Relaxed structures from a DFT study of the Σ43 (335)[1-10] symmetric tilt grain boundary in rock-salt TaC

They can include metastable forms and reference structures, such as a clean host or a free molecule. Learned potentials proposed many of the starting structures, and made any amorphous part.

One form of the boundary (36 C and 36 Ta atoms), relaxed in r2SCAN:
72
Lattice="3.155 0 0 -1.5775 10.3444 0 0 0 24.9215" pbc="T T T"
Ta 1.578 6.503 0.089
C 0 0 0.485
Ta 0 3.842 0.881
C 0 7.719 1.142
Ta 1.578 1.2 1.515
C 1.578 5.048 1.836
Ta 1.578 8.895 2.237
C 0 2.403 2.546
Ta 0 6.27 2.787
C 0 10.115 3.23
Ta 1.578 3.599 3.637
C 1.578 7.444 3.84
Ta 0 0.993 4.199
C 0 4.756 4.643
Ta 0 8.586 4.873
C 1.578 2.282 5.295
Ta 1.578 6.022 5.372
C 1.578 9.758 5.947
Ta 1.578 0.72 6.716
Ta 0 3.318 6.716
C 0 7.079 6.716
C 1.578 9.758 7.485
C 1.578 2.282 8.136
Ta 1.578 6.022 8.059
Ta 0 8.586 8.558
C 0 4.756 8.788
Ta 0 0.993 9.232
C 1.578 7.444 9.591
Ta 1.578 3.599 9.794
C 0 10.115 10.201
Ta 0 6.27 10.645
C 0 2.403 10.885
Ta 1.578 8.895 11.195
C 1.578 5.048 11.595
Ta 1.578 1.2 11.916
C 0 7.719 12.29
Ta 0 3.842 12.55
C 0 0 12.946
Ta 1.578 6.503 13.342
C 1.578 2.625 13.602
Ta 0 9.144 13.976
C 0 5.296 14.297
Ta 0 1.45 14.697
C 1.578 7.941 15.007
Ta 1.578 4.074 15.247
C 1.578 0.229 15.691
Ta 0 6.746 16.098
C 0 2.9 16.301
Ta 1.578 9.352 16.66
C 1.578 5.588 17.104
Ta 1.578 1.758 17.334
Ta 0 4.322 17.833
C 0 8.063 17.756
C 0 0.587 18.407
C 1.578 3.265 19.176
Ta 1.578 7.027 19.176
Ta 0 9.624 19.176
C 0 0.587 19.945
Ta 0 4.322 20.52
C 0 8.063 20.597
Ta 1.578 1.758 21.019
C 1.578 5.588 21.249
Ta 1.578 9.352 21.693
C 0 2.9 22.052
Ta 0 6.746 22.255
C 1.578 0.229 22.662
Ta 1.578 4.074 23.106
C 1.578 7.941 23.346
Ta 0 1.45 23.655
C 0 5.296 24.056
Ta 0 9.144 24.377
C 1.578 2.625 24.75

One form of the boundary (36 C and 36 Ta atoms), relaxed in r2SCAN:
72
Lattice="3.155 0 0 -1.5775 10.3444 0 0 0 24.8617" pbc="T T T"
Ta 0.789 8.817 0.309
C 2.366 2.315 0.498
Ta -0.789 6.17 0.833
C -0.789 9.969 1.314
Ta 0.789 3.499 1.531
C 0.789 7.397 1.916
Ta 2.366 0.901 2.163
C 2.366 4.676 2.48
C 0.789 2.132 3.205
Ta -0.789 8.448 3.329
Ta 0.789 5.834 3.383
C 0.789 9.86 4.043
Ta 2.366 3.328 4.264
Ta 0.789 0.759 4.768
C 0.789 7.406 4.789
C 0.789 4.573 5.305
Ta -0.789 6.143 5.827
C 2.366 1.977 6.053
Ta 0.789 8.83 6.323
C 0.789 4.848 6.765
Ta 0.789 1.064 7.439
C -0.789 7.651 7.425
Ta 2.366 3.63 7.844
C 0.789 10.167 8.236
Ta 0.789 6.386 8.502
C 0.789 2.51 8.939
Ta -0.789 9.006 9.205
C 2.366 5.155 9.485
Ta 2.366 1.306 10
C 0.789 7.766 10.189
Ta 0.789 3.944 10.51
C 0.789 0.1 10.964
Ta -0.789 6.598 11.235
C 2.366 2.751 11.628
Ta 0.789 9.208 11.873
C 0.789 5.378 12.238
Ta 0.789 1.527 12.74
C -0.789 8.029 12.929
Ta 2.366 4.174 13.264
C 2.366 0.375 13.745
Ta 0.789 6.845 13.962
C 0.789 2.948 14.347
Ta -0.789 9.443 14.594
C -0.789 5.669 14.911
C 0.789 8.213 15.636
Ta 2.366 1.896 15.759
Ta 0.789 4.511 15.814
C 0.789 0.485 16.474
Ta -0.789 7.017 16.695
C 0.789 2.938 17.22
Ta 0.789 9.585 17.199
C 0.789 5.771 17.736
Ta 2.366 4.202 18.258
C -0.789 8.367 18.484
Ta 0.789 1.514 18.754
C 0.789 5.496 19.196
C 2.366 2.694 19.855
Ta 0.789 9.28 19.869
Ta -0.789 6.714 20.275
C 0.789 0.177 20.667
Ta 0.789 3.958 20.933
C 0.789 7.834 21.37
Ta 2.366 1.339 21.636
C -0.789 5.19 21.916
Ta -0.789 9.039 22.431
C 0.789 2.578 22.62
Ta 0.789 6.401 22.941
C 0.789 10.244 23.395
Ta 2.366 3.746 23.666
C -0.789 7.593 24.059
Ta 0.789 1.137 24.304
C 0.789 4.967 24.669

One form of the boundary (40 C and 40 Ta atoms), relaxed in r2SCAN:
80
Lattice="3.155 0 0 -1.5775 10.3444 0 0 0 27.6102" pbc="T T T"
C 0.789 2.56 0.154
Ta 0.789 6.403 0.509
C 0.789 10.252 0.8
Ta 2.366 3.811 1.121
C -0.789 7.604 1.492
Ta 0.789 1.106 1.856
C 0.789 4.972 2.209
Ta 0.789 8.807 2.464
C 2.366 2.323 2.844
Ta -0.789 6.165 3.298
C -0.789 10.032 3.491
Ta 0.789 3.514 3.86
C 0.789 7.308 4.325
Ta 2.366 0.825 4.577
C 2.366 4.788 4.957
Ta -0.789 8.577 5.036
C 0.789 2.044 5.477
Ta 2.366 3.203 6.39
Ta 0.789 5.817 6.388
C 0.789 9.662 6.411
Ta 0.789 0.833 7.271
C 2.366 4.84 7.784
Ta -0.789 8.441 7.764
C 2.366 1.968 8.347
C 0.789 7.235 8.469
Ta 0.789 3.533 8.814
C -0.789 9.925 9.204
Ta -0.789 6.116 9.494
C 2.366 2.248 9.811
Ta 0.789 8.742 10.284
C 0.789 4.899 10.537
Ta 0.789 0.944 10.828
C -0.789 7.514 11.254
Ta 2.366 3.722 11.591
C 0.789 10.193 11.912
Ta 0.789 6.34 12.254
C 0.789 2.492 12.542
Ta -0.789 8.989 12.923
C 2.366 5.113 13.253
Ta 2.366 1.301 13.553
C 0.789 7.784 13.959
Ta 0.789 3.941 14.314
C 0.789 0.092 14.605
Ta -0.789 6.534 14.926
C 2.366 2.741 15.297
Ta 0.789 9.239 15.661
C 0.789 5.372 16.014
Ta 0.789 1.537 16.269
C -0.789 8.021 16.649
Ta 2.366 4.18 17.103
C 2.366 0.312 17.296
Ta 0.789 6.831 17.665
C 0.789 3.036 18.13
Ta -0.789 9.519 18.382
Ta 2.366 1.768 18.841
C -0.789 5.556 18.762
C 0.789 8.301 19.282
C 0.789 0.682 20.216
Ta 0.789 4.527 20.193
Ta -0.789 7.141 20.195
Ta 0.789 9.511 21.076
Ta 2.366 1.903 21.569
C -0.789 5.504 21.589
C -0.789 8.376 22.152
C 0.789 3.109 22.274
Ta 0.789 6.812 22.619
C 2.366 0.42 23.009
Ta 2.366 4.228 23.299
C -0.789 8.097 23.616
Ta 0.789 1.602 24.089
C 0.789 5.445 24.342
Ta 0.789 9.4 24.634
C 2.366 2.831 25.059
Ta -0.789 6.622 25.396
C 0.789 0.152 25.717
Ta 0.789 4.004 26.059
C 0.789 7.852 26.347
Ta 2.366 1.356 26.728
C -0.789 5.231 27.058
Ta -0.789 9.044 27.358

One form of the boundary (68 C and 68 Ta atoms), relaxed in r2SCAN:
136
Lattice="6.31 0 0 1.5775 10.3444 0 0 0 23.705" pbc="T T T"
C 2.362 3.797 0.241
C 5.524 3.799 0.244
Ta 5.52 7.63 0.545
Ta 2.369 7.624 0.562
C 0.789 1.116 0.914
C 3.941 1.106 0.914
Ta 0.786 4.982 1.309
Ta 3.945 4.995 1.299
C 3.942 8.845 1.578
C 7.099 8.834 1.594
Ta 2.373 2.361 1.923
Ta 5.514 2.352 1.925
C 2.36 6.177 2.311
C 5.526 6.176 2.313
Ta 5.516 10.025 2.65
Ta 2.367 10.028 2.661
C 0.786 3.56 2.891
C 3.943 3.566 2.937
Ta 7.097 7.434 3.246
Ta 3.946 7.441 3.28
C 2.354 0.891 3.628
C 5.533 0.886 3.63
Ta 2.425 4.763 4.002
Ta 5.456 4.752 4.014
C 2.376 8.63 4.31
C 5.514 8.63 4.312
Ta 3.946 2.075 4.51
Ta 0.789 2.153 4.491
C 3.941 5.938 5.082
Ta 3.946 9.783 5.372
Ta 7.093 9.772 5.357
C 7.098 5.492 5.467
C 0.792 4.017 5.628
Ta 2.345 7.167 5.839
Ta 5.543 7.162 5.838
C 3.95 3.512 6.022
C 3.949 0.697 6.387
C 0.789 0.837 6.378
Ta 2.394 2.282 7.027
Ta 5.496 2.276 7.025
C 3.943 8.365 7.092
C 7.099 8.39 7.137
Ta 3.945 4.87 7.57
Ta 0.789 4.915 7.698
C 0.792 0.929 7.872
C 3.944 0.966 7.864
Ta 2.377 7.538 8.544
Ta 5.512 7.544 8.54
C 2.377 3.757 8.642
C 5.513 3.754 8.643
Ta 7.112 10.137 9.023
Ta 3.931 10.164 9.042
C 3.945 6.312 9.389
C 7.099 6.315 9.402
Ta 0.789 2.485 9.638
Ta 3.946 2.516 9.667
C 2.365 8.983 10.069
C 5.524 8.981 10.065
Ta 2.371 5.128 10.37
Ta 5.518 5.131 10.375
C 2.368 1.292 10.673
C 5.522 1.292 10.672
Ta 3.942 7.785 11.1
Ta 7.103 7.773 11.091
C 0.789 3.895 11.383
C 3.945 3.895 11.38
Ta 0.792 0.058 11.692
Ta 3.945 0.063 11.686
C 2.363 6.545 12.096
C 5.525 6.548 12.093
Ta 2.368 2.714 12.397
Ta 5.519 2.721 12.414
C 3.946 9.239 12.767
C 7.098 9.228 12.767
Ta 3.943 5.349 13.151
Ta 7.102 5.363 13.161
C 0.789 1.51 13.446
C 3.946 1.5 13.431
Ta 2.373 7.992 13.777
Ta 5.514 7.984 13.776
C 2.362 4.168 14.166
C 5.528 4.167 14.163
Ta 2.371 0.319 14.502
Ta 5.52 0.316 14.514
C 7.102 6.784 14.743
C 3.945 6.779 14.79
Ta 0.79 2.91 15.099
Ta 3.941 2.904 15.133
C 2.355 9.458 15.483
C 5.534 9.453 15.48
Ta 2.431 5.592 15.866
Ta 5.463 5.581 15.854
C 2.374 1.714 16.164
C 5.512 1.714 16.163
Ta 7.099 8.191 16.343
Ta 3.941 8.27 16.363
C 3.947 4.407 16.934
Ta 0.795 0.572 17.209
Ta 3.942 0.562 17.224
C 0.789 4.853 17.319
C 7.096 6.327 17.48
Ta 2.345 3.183 17.69
Ta 5.542 3.178 17.692
C 3.938 6.832 17.874
C 7.099 9.507 18.23
C 3.939 9.647 18.239
C 3.944 1.98 18.944
Ta 2.391 8.069 18.877
Ta 5.493 8.063 18.879
C 0.788 1.954 18.989
Ta 3.942 5.475 19.423
Ta 7.099 5.43 19.551
C 3.944 9.378 19.716
C 7.096 9.416 19.725
Ta 2.376 2.8 20.392
Ta 5.511 2.807 20.397
C 2.375 6.59 20.496
C 5.511 6.587 20.495
Ta 0.776 0.208 20.876
Ta 3.956 0.18 20.895
C 3.942 4.033 21.241
C 0.789 4.029 21.254
Ta 3.941 7.828 21.519
Ta 7.099 7.86 21.491
C 2.364 1.364 21.918
C 5.522 1.361 21.922
Ta 2.37 5.213 22.227
Ta 5.516 5.216 22.222
C 2.365 9.053 22.524
C 5.52 9.052 22.526
Ta 0.785 2.571 22.944
Ta 3.946 2.559 22.953
C 3.943 6.45 23.233
C 7.098 6.449 23.236
Ta 3.943 10.281 23.539
Ta 7.096 10.286 23.545

One form of the boundary (36 C and 36 Ta atoms), relaxed in r2SCAN:
72
Lattice="3.155 0 0 -1.5775 10.3444 0 0 0 25.1457" pbc="T T T"
C 0.789 2.33 0.143
Ta 0.789 6.177 0.482
C 0.789 9.988 0.863
Ta 2.366 3.525 1.219
C -0.789 7.384 1.493
Ta 0.789 0.946 1.789
C 0.789 4.71 2.206
Ta 0.789 8.574 2.495
C 2.366 2.081 2.885
Ta -0.789 5.916 3.083
Ta 0.789 3.203 3.908
C -0.789 9.157 4.105
Ta 2.366 0.535 4.384
C -0.789 7.671 4.404
C 2.366 4.66 4.947
C 0.789 1.749 5.604
Ta 0.789 6.219 5.594
Ta -0.789 8.797 6.312
C 2.366 4.838 6.424
Ta 2.366 1.086 7.094
C 0.789 7.63 7.259
Ta 0.789 3.761 7.647
C -0.789 10.222 7.999
Ta -0.789 6.402 8.247
C 2.366 2.524 8.627
Ta 0.789 9.017 8.978
C 0.789 5.175 9.275
Ta 0.789 1.318 9.694
C -0.789 7.789 9.994
Ta 2.366 3.935 10.282
C 2.366 0.105 10.69
Ta 0.789 6.569 10.986
C 0.789 2.759 11.362
Ta -0.789 9.282 11.714
C -0.789 5.391 12.029
Ta 2.366 1.545 12.426
C 0.789 8.014 12.716
Ta 0.789 4.168 13.054
C 0.789 0.357 13.436
Ta -0.789 6.82 13.792
C 2.366 2.961 14.066
Ta 0.789 9.398 14.362
C 0.789 5.635 14.779
Ta 0.789 1.77 15.068
C -0.789 8.264 15.458
Ta 2.366 4.429 15.656
Ta 0.789 7.142 16.481
C 2.366 1.187 16.678
C 2.366 2.673 16.977
Ta -0.789 9.81 16.957
C -0.789 5.685 17.519
Ta 0.789 4.125 18.167
C 0.789 8.595 18.177
Ta 2.366 1.548 18.885
C -0.789 5.507 18.997
Ta -0.789 9.258 19.666
C 0.789 2.714 19.832
Ta 0.789 6.584 20.22
C 2.366 0.122 20.572
Ta 2.366 3.942 20.82
C -0.789 7.82 21.2
Ta 0.789 1.327 21.55
C 0.789 5.169 21.848
Ta 0.789 9.027 22.267
C 2.366 2.555 22.567
Ta -0.789 6.409 22.855
C -0.789 10.239 23.263
Ta 0.789 3.775 23.559
C 0.789 7.585 23.935
Ta 2.366 1.062 24.287
C 2.366 4.954 24.602
Ta -0.789 8.799 24.999

The cleaved cell (36 C and 36 Ta atoms, net moment 0.8 μB), relaxed in r2SCAN with forces of up to 0.11 eV/Å left:
72
Lattice="3.155 0 0 -1.5775 10.3444 0 0 0 37.9215" pbc="T T F"
Ta 1.579 0.794 6.857
C 0.002 7.085 7.128
C 1.579 9.926 7.538
Ta 1.579 6.12 8.034
C 1.579 2.097 8.302
Ta 0.002 8.655 8.447
C 0.002 4.789 8.973
Ta 0.002 0.964 9.413
C 1.579 7.435 9.621
Ta 1.579 3.601 9.829
C 0.002 10.052 10.31
Ta 0.002 6.234 10.749
C 0.002 2.404 10.975
Ta 1.579 8.872 11.284
C 1.579 5.037 11.667
Ta 1.579 1.177 12.026
C 0.002 7.698 12.362
Ta 0.002 3.809 12.588
C 1.579 10.327 13.044
Ta 1.579 6.502 13.422
C 1.579 2.63 13.699
Ta 0.002 9.116 14.022
C 0.002 5.279 14.379
Ta 0.002 1.434 14.797
C 1.579 7.929 15.093
Ta 1.579 4.066 15.346
C 1.579 0.223 15.775
Ta 0.002 6.743 16.194
C 0.002 2.887 16.382
Ta 1.579 9.354 16.727
C 1.579 5.589 17.192
Ta 1.579 1.784 17.443
C 0.002 8.064 17.841
Ta 0.002 4.322 17.915
C 0.002 0.572 18.482
C 1.579 3.255 19.264
Ta 1.579 7.016 19.263
Ta 0.002 9.615 19.257
C 0.002 0.573 20.022
Ta 0.002 4.321 20.6
C 0.002 8.055 20.68
Ta 1.579 1.761 21.079
C 1.579 5.582 21.33
Ta 1.579 9.338 21.77
C 0.002 2.882 22.125
Ta 0.002 6.736 22.337
C 1.579 0.224 22.733
Ta 1.579 4.065 23.149
C 1.579 7.937 23.427
Ta 0.002 1.449 23.749
C 0.002 5.298 24.122
Ta 0.002 9.146 24.468
C 1.579 2.614 24.829
Ta 1.579 6.519 25.108
C 0.002 0.003 25.504
Ta 0.002 3.834 25.806
C 0.002 7.71 26.148
Ta 1.579 1.17 26.553
C 1.579 5.055 26.794
Ta 1.579 8.845 27.207
C 0.002 2.397 27.531
Ta 0.002 6.245 27.824
C 0.002 10.093 28.237
Ta 1.579 3.656 28.499
C 1.579 7.429 28.901
Ta 0.002 0.992 29.369
C 0.002 4.848 29.537
Ta 0.002 8.81 29.94
C 1.579 2.259 30.328
Ta 1.579 6.009 30.401
C 1.579 9.816 30.765
Ta 0.002 3.436 31.065

The cleaved cell (36 C and 36 Ta atoms), relaxed in r2SCAN:
72
Lattice="3.155 0 0 -1.5775 10.3444 0 0 0 37.9215" pbc="T T F"
C 0.002 7.08 6.271
C 1.579 9.941 6.916
Ta 1.579 6.117 7.168
Ta 0.002 8.74 7.512
C 0.002 4.736 8.106
Ta 0.002 0.845 8.468
C 1.579 7.443 8.756
Ta 1.579 3.669 9.103
C 0.002 10.117 9.455
Ta 0.002 6.242 9.89
C 0.002 2.388 10.135
Ta 1.579 8.866 10.404
C 1.579 5.005 10.78
Ta 1.579 1.235 11.167
C 0.002 7.716 11.492
Ta 0.002 3.843 11.783
C -1.576 10.332 12.172
Ta 1.579 6.47 12.525
C 1.579 2.631 12.85
Ta 0.002 9.109 13.165
C 0.002 5.296 13.527
Ta 0.002 1.424 13.939
C 1.579 7.92 14.22
Ta 1.579 4.064 14.497
C 1.579 0.212 14.91
Ta 0.002 6.746 15.333
C 0.002 2.889 15.53
Ta 1.579 9.358 15.88
C 1.579 5.583 16.33
Ta 1.579 1.773 16.572
C 0.002 8.059 16.972
Ta 0.002 4.32 17.061
C 0.002 0.574 17.627
C 1.579 3.248 18.404
Ta 1.579 7.013 18.379
Ta 0.002 9.611 18.393
C 0.002 0.571 19.161
Ta 0.002 4.307 19.747
C 0.002 8.032 19.807
Ta 1.579 1.743 20.232
C 1.579 5.572 20.469
Ta 1.579 9.318 20.895
C 0.002 2.878 21.267
Ta 0.002 6.721 21.485
C 1.579 0.209 21.87
Ta 1.579 4.055 22.306
C 1.579 7.923 22.564
Ta 0.002 1.443 22.877
C 0.002 5.28 23.274
Ta 0.002 9.131 23.581
C 1.579 2.606 23.973
Ta 1.579 6.494 24.237
C 1.579 10.311 24.615
Ta 0.002 3.832 24.978
C 0.002 7.689 25.287
Ta 1.579 1.139 25.647
C 1.579 5.042 25.978
Ta 1.579 8.836 26.35
C 0.002 2.41 26.66
Ta 0.002 6.25 26.993
C 0.002 10.06 27.338
Ta 1.579 3.62 27.749
C 1.579 7.436 28.066
Ta 0.002 0.954 28.305
C 0.002 4.85 28.741
Ta 0.002 8.759 29.03
C 1.579 2.135 29.273
Ta 1.579 6.016 29.59
C 1.579 9.859 30.176
Ta 0.002 3.371 30.48
Ta 1.579 0.757 30.87
C 1.579 2.674 31.651
